Relaxed crystal structures

V8C7 (P4332), relaxed in PBEsol:
{"group": "P4_332", "cell": {"a": 8.241}, "sites": [["V", "8c", 0.3776, 0.3776, 0.3776], ["V", "24e", 0.1064, 0.1304, 0.8774], ["C", "4a", 0.125, 0.125, 0.125], ["C", "12d", 0.125, 0.3742, 0.8758], ["C", "12d", 0.125, 0.6289, 0.6211]]}
